Relaxed structures: C2/c Bi2Se3O10(11-1) on F-43m GaSb(110)

2 cells of Bi2Se3O10(11-1) on 6 of GaSb(110), with [1-10] along [1-10]; the film is strained by +2.8% and −3.4% in the plane and +1.1% along its normal. The learned potential PET-MAD placed the film on the substrate, for up to three pairs of terminations. DFT then relaxed up to 6 Å on each side of the interface, with the rest of the substrate held and the rest of the film rigid, and the same atoms of each slab alone.

The interface (32 Bi, 66 Ga, 160 O, 66 Sb and 48 Se atoms), relaxed in r2SCAN+rVV10:
372
Lattice="-8.6404 0 0 -4.3202 -18.3291 0 0 0 60.48" pbc="T T F"
Sb -10.806 -16.593 6.985
Sb -6.486 -16.593 6.985
Sb -10.806 -10.483 6.985
Sb -6.486 -10.483 6.985
Sb -6.486 -4.373 6.985
Sb -2.166 -4.373 6.985
Ga -8.648 -17.871 7.765
Ga -4.328 -17.871 7.765
Ga -8.648 -11.761 7.765
Ga -4.328 -11.761 7.765
Ga -8.648 -5.651 7.765
Ga -4.328 -5.651 7.765
Ga -10.796 -15.303 9.323
Ga -6.476 -15.303 9.323
Ga -10.796 -9.193 9.323
Ga -6.476 -9.193 9.323
Ga -6.476 -3.083 9.323
Ga -2.155 -3.083 9.323
Sb -8.637 -13.761 9.45
Sb -4.317 -13.761 9.45
Sb -8.637 -7.652 9.45
Sb -4.317 -7.652 9.45
Sb -8.637 -1.542 9.45
Sb -4.317 -1.542 9.45
Ga -8.637 -18.314 11.594
Ga -4.317 -18.314 11.594
Sb -10.797 -16.777 11.558
Sb -6.477 -16.777 11.558
Ga -8.637 -12.205 11.594
Ga -4.317 -12.205 11.594
Sb -10.797 -10.667 11.558
Sb -6.477 -10.667 11.558
Ga -8.637 -6.095 11.594
Ga -4.317 -6.095 11.594
Sb -6.477 -4.557 11.558
Sb -2.157 -4.557 11.558
Ga -10.801 -15.274 13.739
Ga -6.48 -15.274 13.739
Sb -8.64 -13.747 13.739
Sb -4.32 -13.747 13.739
Ga -6.48 -9.165 13.739
Ga -2.16 -9.165 13.739
Sb -8.64 -7.637 13.739
Sb -4.32 -7.637 13.739
Ga -6.48 -3.055 13.739
Ga -2.16 -3.055 13.739
Sb -8.64 -1.527 13.739
Sb -4.32 -1.527 13.739
Sb -10.8 -16.802 15.899
Sb -6.48 -16.802 15.899
Ga -8.64 -12.219 15.899
Ga -4.32 -12.219 15.899
Sb -10.8 -10.692 15.899
Sb -6.48 -10.692 15.899
Ga -8.64 -6.11 15.899
Ga -4.32 -6.11 15.899
Sb -6.48 -4.582 15.899
Sb -2.16 -4.582 15.899
Ga -4.32 0 15.899
Ga 0 0 15.899
Ga -10.801 -15.274 18.059
Ga -6.48 -15.274 18.059
Sb -8.64 -13.747 18.059
Sb -4.32 -13.747 18.059
Ga -6.48 -9.165 18.059
Ga -2.16 -9.165 18.059
Sb -8.64 -7.637 18.059
Sb -4.32 -7.637 18.059
Ga -6.48 -3.055 18.059
Ga -2.16 -3.055 18.059
Sb -8.64 -1.527 18.059
Sb -4.32 -1.527 18.059
Sb -10.8 -16.802 20.22
Sb -6.48 -16.802 20.22
Ga -8.64 -12.219 20.22
Ga -4.32 -12.219 20.22
Sb -10.8 -10.692 20.22
Sb -6.48 -10.692 20.22
Ga -8.64 -6.11 20.22
Ga -4.32 -6.11 20.22
Sb -6.48 -4.582 20.22
Sb -2.16 -4.582 20.22
Ga -4.32 0 20.22
Ga 0 0 20.22
Ga -10.801 -15.274 22.38
Ga -6.48 -15.274 22.38
Sb -8.64 -13.747 22.38
Sb -4.32 -13.747 22.38
Ga -6.48 -9.165 22.38
Ga -2.16 -9.165 22.38
Sb -8.64 -7.637 22.38
Sb -4.32 -7.637 22.38
Ga -6.48 -3.055 22.38
Ga -2.16 -3.055 22.38
Sb -8.64 -1.527 22.38
Sb -4.32 -1.527 22.38
Ga -8.624 -18.309 24.526
Sb -10.789 -16.77 24.548
Sb -6.447 -16.811 24.541
Ga -8.596 -12.257 24.548
Ga -4.336 -12.229 24.546
Sb -10.772 -10.759 24.492
Sb -6.478 -10.684 24.534
Ga -8.659 -6.106 24.547
Ga -4.273 -6.122 24.55
Sb -6.459 -4.61 24.553
Sb -2.15 -4.549 24.564
Ga -8.607 -0.017 24.552
Sb -8.568 -13.82 26.691
Sb -4.354 -13.758 26.709
Ga -10.761 -9.299 26.667
Ga -6.483 -9.161 26.683
Sb -4.253 -7.74 26.673
Sb -8.653 -7.644 26.743
Ga -6.367 -3.014 26.672
Sb -8.592 -1.576 26.716
Sb -4.263 -1.447 26.706
Ga -6.441 -15.42 26.799
Ga -10.802 -15.3 26.77
Ga -2.162 -3.068 26.773
Ga -4.263 -17.89 28.402
Ga -8.656 -5.666 28.535
Ga -8.264 -12.138 28.703
Sb -10.835 -11.086 28.732
Ga -4.068 -6.09 28.689
Ga -8.679 -18.097 28.773
Ga -4.831 -12.126 28.761
Sb -6.238 -4.595 28.811
Sb -6.442 -16.667 29.134
Sb -10.787 -16.516 29.078
Sb -6.515 -10.176 29.09
Sb -2.18 -4.338 29.106
O -10.626 -9.51 30.055
O -4.444 -1.003 30.278
O -5.388 -13.158 30.372
O -4.134 -7.135 30.391
O -8.222 -3.376 30.826
Se -7.097 -13.023 31.007
Se -3.006 -1.127 31.291
Se -9.537 -9.93 31.352
O -7.38 -14.658 31.515
O -6.554 -6.836 31.513
Bi -5.793 -3.17 31.493
Se -4.935 -6.66 31.767
O -9.243 -5.696 31.792
O -10.103 -17.147 31.933
Bi -3.54 -13.274 31.997
O -3.811 -15.645 32.104
O -4.633 -5.046 32.076
Se -9.058 -3.997 32.119
O -3.575 -2.502 32.109
O -10.533 -10.951 32.264
O -9.735 -8.503 32.282
O -7.538 -18.26 32.465
O -7.106 -9.718 32.628
O -0.221 -0.786 32.593
O -10.276 -14.498 32.742
Se -10.935 -16.031 32.763
Bi -6.219 -15.689 33.066
O -4.411 -7.518 33.051
O -7.575 -4.21 33.108
O -5.286 -13.654 33.17
Bi -8.234 -6.992 33.225
O -3.16 -12.406 34.052
Se -6.684 -10.148 34.132
Bi -2.887 -9.326 34.054
O -5.374 -3.067 34.098
Bi -5.013 -0.219 34.13
Se -8.827 -0.974 34.197
O -11.032 -16.591 34.298
O -5.05 -10.457 34.258
O -7.957 -16.767 34.606
O -7.312 -11.588 34.662
O -10.052 -7.696 34.7
Se -3.783 -3.22 34.744
O -0.804 -2.442 34.708
O -7.255 -1.185 34.738
O -7.183 -14.435 34.779
Se -10.198 -12.358 34.751
O -9.314 -5.316 34.792
O -5.227 -18.038 34.972
O -7.13 -8.902 35.129
Bi -5.345 -12.949 35.24
O -10.186 -10.707 35.207
O -3.586 -1.59 35.231
O -6.741 -5.988 35.334
Bi -7.428 -3.674 35.274
O -4.655 -15.144 35.388
Se -1.682 -6.305 35.744
Se -8.192 -15.488 35.755
O -10.616 -13.223 36.148
O -3.357 -8.772 36.209
O -4.207 -4.082 36.167
O -9.675 -17.922 36.273
Se -12.313 -15.63 36.682
Se -5.833 -6.466 36.682
O -7.196 -15.985 37.035
O -9.356 -6.82 37.035
Bi -6.377 -18.082 37.152
O -3.764 -11.217 37.222
Bi -8.537 -8.917 37.152
O -5.924 -2.053 37.222
O -6.721 -13.095 37.264
O -8.881 -3.931 37.264
O -4.597 -16.76 37.553
O -6.757 -7.596 37.553
O -4.032 -14.28 37.744
O -8.968 -11.669 37.653
Se -3.707 -9.578 37.66
O -6.192 -5.115 37.744
O -2.487 -2.504 37.653
Se -5.867 -0.413 37.66
O -6.68 -10.451 37.85
O -8.84 -1.286 37.85
O -9.767 -14.874 38.123
Se -7.414 -11.889 38.145
O -3.287 -5.709 38.123
Se -0.933 -2.725 38.145
Bi -11.098 -12.716 38.275
Bi -4.618 -3.551 38.275
O -10.79 -9.516 38.451
O -4.31 -0.351 38.451
O -6.283 -17.735 39.39
O -8.443 -8.57 39.39
Bi -5.984 -14.539 39.576
Bi -8.145 -5.374 39.576
Se -9.666 -15.37 39.691
O -7.307 -12.383 39.714
Se -3.186 -6.206 39.691
O -0.827 -3.218 39.714
O -10.398 -16.81 39.986
O -3.918 -7.645 39.986
O -4.409 -12.976 40.105
O -6.57 -3.812 40.105
Se -4.729 -17.672 40.186
O -8.114 -15.589 40.187
Se -6.889 -8.508 40.186
O -1.633 -6.424 40.187
O -3.845 -10.493 40.3
O -6.005 -1.329 40.3
O -4.671 -16.034 40.626
O -10.368 -14.166 40.57
O -6.832 -6.869 40.626
O -3.887 -5.002 40.57
Bi -10.696 -9.176 40.69
Bi -4.216 -0.012 40.69
O -9.878 -11.271 40.81
O -3.398 -2.107 40.81
Se -4.768 -11.626 41.169
Se -6.928 -2.462 41.169
O -7.38 -9.277 41.619
O -0.9 -0.112 41.619
O -6.316 -14.02 41.716
O -8.476 -4.855 41.716
Se -8.935 -11.68 42.169
Se -2.454 -2.516 42.169
O -3.818 -12.034 42.521
O -5.978 -2.87 42.521
Bi -11.639 -14.132 42.639
Bi -5.158 -4.967 42.639
O -6.866 -16.431 42.709
O -9.026 -7.267 42.709
O -9.823 -18.309 42.75
O -3.343 -9.145 42.75
O -9.859 -12.81 43.039
O -3.379 -3.645 43.039
O -12.07 -16.883 43.139
Se -6.809 -14.792 43.146
O -5.59 -7.718 43.139
Se -8.969 -5.627 43.146
O -9.294 -10.329 43.231
O -2.814 -1.165 43.231
O -9.782 -15.665 43.337
O -3.301 -6.5 43.337
Se -10.516 -17.104 43.632
O -6.389 -10.924 43.609
Se -4.035 -7.939 43.632
O -8.549 -1.759 43.609
Bi -5.56 -17.93 43.762
Bi -7.72 -8.765 43.762
O -5.252 -14.73 43.938
O -7.412 -5.566 43.938
O -11.545 -13.784 44.876
O -5.065 -4.62 44.876
Bi -2.606 -10.588 45.062
Bi -4.766 -1.424 45.062
O -10.409 -17.597 45.2
Se -6.288 -11.42 45.177
O -3.929 -8.432 45.2
Se -8.448 -2.255 45.177
O -7.02 -12.86 45.472
O -9.18 -3.695 45.472
O -7.512 -18.191 45.591
O -9.672 -9.026 45.591
Se -9.991 -13.722 45.673
O -4.735 -11.639 45.674
Se -3.511 -4.558 45.673
O -6.896 -2.474 45.674
O -6.947 -15.707 45.787
O -9.107 -6.543 45.787
O -9.934 -12.084 46.112
O -6.989 -10.216 46.056
O -3.453 -2.919 46.112
O -0.509 -1.052 46.056
Bi -5.158 -14.39 46.176
Bi -7.318 -5.226 46.176
O -4.34 -16.486 46.296
O -6.5 -7.321 46.296
Se -7.87 -16.841 46.655
Se -10.03 -7.676 46.655
O -10.428 -14.512 47.101
O -3.948 -5.348 47.101
O -3.033 -10.019 47.193
O -5.194 -0.854 47.193
Se -12.006 -16.931 47.605
Se -5.525 -7.767 47.605
O -6.844 -17.244 47.957
O -9.004 -8.079 47.957
Bi -8.229 -10.227 48.117
Bi -1.748 -1.063 48.117
O -6.575 -14.35 48.254
O -3.31 -12.42 48.287
O -8.735 -5.186 48.254
O -5.47 -3.256 48.287
O -4.275 -18.062 48.497
O -6.435 -8.897 48.497
O -3.823 -15.561 48.631
O -5.983 -6.396 48.631
Se -3.389 -10.771 48.664
Se -5.549 -1.607 48.664
O -8.733 -12.784 48.914
O -6.363 -11.723 48.882
O -2.252 -3.619 48.914
O -8.523 -2.559 48.882
Se -7.146 -13.132 49.235
Se -9.306 -3.967 49.235
O -9.647 -16.43 49.281
O -3.167 -7.265 49.281
Bi -10.836 -14.031 49.408
O -10.448 -10.438 49.373
Bi -4.356 -4.867 49.408
O -3.968 -1.273 49.373
Bi -5.57 -15.862 50.146
Bi -7.73 -6.698 50.146
O -8.153 -9.974 50.354
O -1.673 -0.81 50.354
O -4.165 -14.284 50.77
O -6.978 -13.716 50.756
O -6.325 -5.12 50.77
O -9.138 -4.552 50.756
Se -9.397 -16.7 50.885
Se -2.917 -7.535 50.885
O -7.76 -17.027 51.172
O -11.336 -12.27 51.19
O -9.92 -7.863 51.172
O -4.856 -3.106 51.19
O -10.008 -18.193 51.35
O -3.528 -9.028 51.35
O -4.49 -17.208 51.501
Bi -10.132 -10.234 51.547
O -6.65 -8.043 51.501
Bi -3.652 -1.07 51.547
Se -6.857 -9.731 51.605
Se -0.376 -0.566 51.605
O -9.962 -15.419 51.693
O -3.482 -6.254 51.693
Se -4.161 -12.905 51.964
Se -6.321 -3.741 51.964
O -7.909 -9.97 52.854
O -1.429 -0.806 52.854
O -3.704 -13.528 53.371
O -5.864 -4.363 53.371

The strained slab of C2/c Bi2Se3O10(11-1) alone (32 Bi, 160 O and 48 Se atoms), relaxed in r2SCAN+rVV10:
240
Lattice="-8.6404 0 0 -4.3202 -18.3291 0 0 0 38.4" pbc="T T F"
O -9.88 -9.969 7.507
O -5.657 -13.482 8.009
O -7.364 -4.128 8.045
Se -3.399 -1.264 8.759
Se -9.328 -10.54 8.898
O -10.055 -17.128 9.044
O -8.743 -6.12 9.222
Se -8.48 -4.432 9.221
O -5.049 -1.521 9.165
O -6.9 -15.436 9.342
Se -6.678 -13.735 9.264
Bi -5.172 -3.898 9.347
O -2.871 -2.77 9.258
Bi -3.358 -13.175 9.371
O -3.418 -8.095 9.351
O -10.058 -14.428 9.646
O -5.823 -6.71 9.562
O -12.306 -15.627 9.705
O -10.741 -11.254 9.724
Se -10.675 -15.963 9.958
O -9.345 -9.142 10.049
O -6.531 -9.701 10.145
O -3.606 -5.473 10.141
O -8.733 -0.573 10.127
O -2.983 -0.159 10.082
Se -4.299 -6.992 10.161
O -5.382 -13.517 10.519
O -7.244 -4.286 10.546
Bi -5.872 -16.803 10.696
Bi -7.924 -7.558 10.655
O -3.116 -12.961 11.531
Bi -2.71 -9.436 11.496
O -5.04 -3.307 11.451
O -10.444 -16.365 11.551
Se -8.608 -1.156 11.648
Bi -4.95 -0.268 11.61
Se -6.401 -10.306 11.66
O -4.338 -7.542 11.723
O -7.181 -11.73 11.958
O -4.824 -10.674 12.001
O -0.654 -2.62 11.956
O -7.041 -1.382 12.108
O -7.616 -17.043 12.208
Se -10.147 -12.682 12.245
O -9.797 -7.807 12.177
O -7.123 -14.56 12.346
O -9.19 -5.362 12.337
Se -3.518 -3.334 12.316
O -4.976 -18.299 12.591
O -7.015 -9.119 12.645
Bi -5.324 -13.223 12.731
O -10.181 -11.057 12.66
O -3.524 -1.688 12.743
Bi -7.432 -4.046 12.751
O -4.56 -15.393 12.897
O -6.695 -6.188 12.896
Se -10.153 -6.464 13.232
Se -8.034 -15.671 13.253
O -10.527 -13.48 13.693
O -4.125 -4.189 13.661
O -9.627 -18.057 13.78
O -3.109 -8.94 13.78
Se -12.186 -15.782 14.213
Se -5.706 -6.618 14.213
O -7.069 -16.136 14.566
O -9.229 -6.971 14.566
Bi -6.249 -18.233 14.683
Bi -8.409 -9.069 14.683
O -6.594 -13.247 14.794
O -3.637 -11.369 14.753
O -8.754 -4.082 14.794
O -5.797 -2.204 14.753
O -4.47 -16.912 15.084
O -6.63 -7.747 15.084
O -8.841 -11.82 15.184
Se -3.58 -9.729 15.191
O -2.36 -2.656 15.184
Se -5.74 -0.565 15.191
O -3.905 -14.431 15.275
O -6.065 -5.267 15.275
O -6.553 -10.602 15.381
O -8.713 -1.438 15.381
O -9.64 -15.025 15.653
Se -7.287 -12.041 15.676
O -3.16 -5.861 15.653
Se -0.806 -2.876 15.676
Bi -10.971 -12.867 15.806
Bi -4.491 -3.702 15.806
O -10.663 -9.668 15.982
O -4.183 -0.503 15.982
O -6.156 -17.886 16.921
O -8.316 -8.722 16.921
Bi -5.857 -14.69 17.107
Bi -8.018 -5.526 17.107
Se -9.539 -15.522 17.221
O -7.18 -12.534 17.244
Se -3.059 -6.357 17.221
O -9.34 -3.369 17.244
O -10.271 -16.962 17.517
O -3.791 -7.797 17.517
O -4.282 -13.128 17.636
O -6.443 -3.963 17.636
Se -4.602 -17.824 17.717
O -7.987 -15.74 17.718
Se -6.762 -8.659 17.717
O -10.147 -6.576 17.718
O -3.718 -10.645 17.831
O -5.878 -1.48 17.831
O -10.241 -14.318 18.101
O -3.76 -5.154 18.101
O -4.544 -16.186 18.157
Bi -10.569 -9.328 18.221
O -6.705 -7.021 18.157
Bi -4.089 -0.163 18.221
O -9.751 -11.423 18.341
O -3.27 -2.258 18.341
Se -4.641 -11.778 18.7
Se -6.801 -2.613 18.7
O -6.189 -14.171 19.247
O -7.253 -9.428 19.15
O -8.349 -5.007 19.247
O -0.773 -0.264 19.15
Se -8.808 -11.832 19.7
Se -2.327 -2.667 19.7
O -3.691 -12.186 20.052
O -5.851 -3.021 20.052
O -6.739 -16.583 20.24
Bi -11.512 -14.283 20.169
O -8.899 -7.418 20.24
Bi -5.031 -5.119 20.169
O -3.216 -9.296 20.281
O -5.376 -0.132 20.281
O -9.732 -12.962 20.57
O -3.252 -3.797 20.57
O -11.943 -17.035 20.67
Se -6.682 -14.943 20.677
O -5.462 -7.87 20.67
Se -8.842 -5.779 20.677
O -9.167 -10.481 20.761
O -2.687 -1.317 20.761
O -9.655 -15.817 20.868
O -3.174 -6.652 20.868
O -6.262 -11.075 21.14
O -8.422 -1.911 21.14
Se -10.389 -17.255 21.163
Se -3.908 -8.091 21.163
Bi -5.433 -18.081 21.293
Bi -7.593 -8.917 21.293
O -5.124 -14.882 21.469
O -7.285 -5.717 21.469
O -11.418 -13.936 22.407
O -4.938 -4.771 22.407
Bi -11.12 -10.74 22.593
Bi -4.639 -1.575 22.593
O -10.282 -17.748 22.731
Se -6.161 -11.571 22.708
O -3.802 -8.584 22.731
Se -8.321 -2.407 22.708
O -6.893 -13.011 23.003
O -9.053 -3.847 23.003
O -9.544 -9.178 23.122
O -3.064 -0.013 23.122
Se -9.864 -13.874 23.204
O -4.608 -11.79 23.205
Se -3.383 -4.709 23.204
O -6.768 -2.625 23.205
O -6.82 -15.859 23.318
O -8.98 -6.694 23.318
O -9.807 -12.235 23.643
O -6.862 -10.368 23.587
O -3.326 -3.071 23.643
O -0.382 -1.203 23.587
Bi -5.031 -14.542 23.707
Bi -7.191 -5.378 23.707
O -4.212 -16.637 23.827
O -6.373 -7.473 23.827
Se -7.743 -16.992 24.186
Se -9.903 -7.828 24.186
O -10.301 -14.664 24.632
O -3.821 -5.499 24.632
O -2.906 -10.17 24.724
O -5.066 -1.006 24.724
Se -11.879 -17.083 25.135
Se -5.398 -7.918 25.135
O -6.717 -17.396 25.488
O -8.877 -8.231 25.488
Bi -8.101 -10.379 25.648
Bi -1.621 -1.214 25.648
O -6.447 -14.502 25.784
O -3.183 -12.572 25.818
O -8.608 -5.337 25.784
O -5.343 -3.407 25.818
O -12.788 -18.213 26.028
O -6.308 -9.049 26.028
O -12.336 -15.712 26.162
Se -3.262 -10.923 26.195
O -5.856 -6.548 26.162
Se -5.422 -1.758 26.195
O -8.605 -12.935 26.445
O -6.236 -11.875 26.413
O -2.125 -3.771 26.445
O -8.396 -2.71 26.413
O -9.52 -16.582 26.811
Se -7.019 -13.283 26.766
O -3.04 -7.417 26.811
Se -9.179 -4.119 26.766
Bi -10.709 -14.183 26.939
O -10.321 -10.589 26.903
Bi -4.229 -5.018 26.939
O -3.841 -1.425 26.903
Bi -5.443 -16.014 27.677
Bi -7.603 -6.849 27.677
O -8.026 -10.126 27.884
O -1.546 -0.961 27.884
O -4.038 -14.436 28.301
O -6.85 -13.868 28.287
O -6.198 -5.271 28.301
O -9.011 -4.703 28.287
Se -9.27 -16.851 28.416
Se -2.789 -7.687 28.416
O -7.633 -17.179 28.703
O -11.209 -12.422 28.72
O -9.793 -8.015 28.703
O -4.728 -3.257 28.72
O -3.401 -9.18 28.881
O -5.561 -0.015 28.881
O -4.363 -17.36 29.032
O -6.523 -8.195 29.032
Bi -10.005 -10.386 29.078
Se -6.73 -9.882 29.135
Bi -3.525 -1.221 29.078
Se -0.249 -0.718 29.135
O -9.835 -15.57 29.224
O -3.355 -6.406 29.224
Se -4.034 -13.057 29.494
Se -6.194 -3.892 29.494
O -7.782 -10.122 30.385
O -1.302 -0.957 30.385
O -3.577 -13.679 30.902
O -5.737 -4.515 30.902
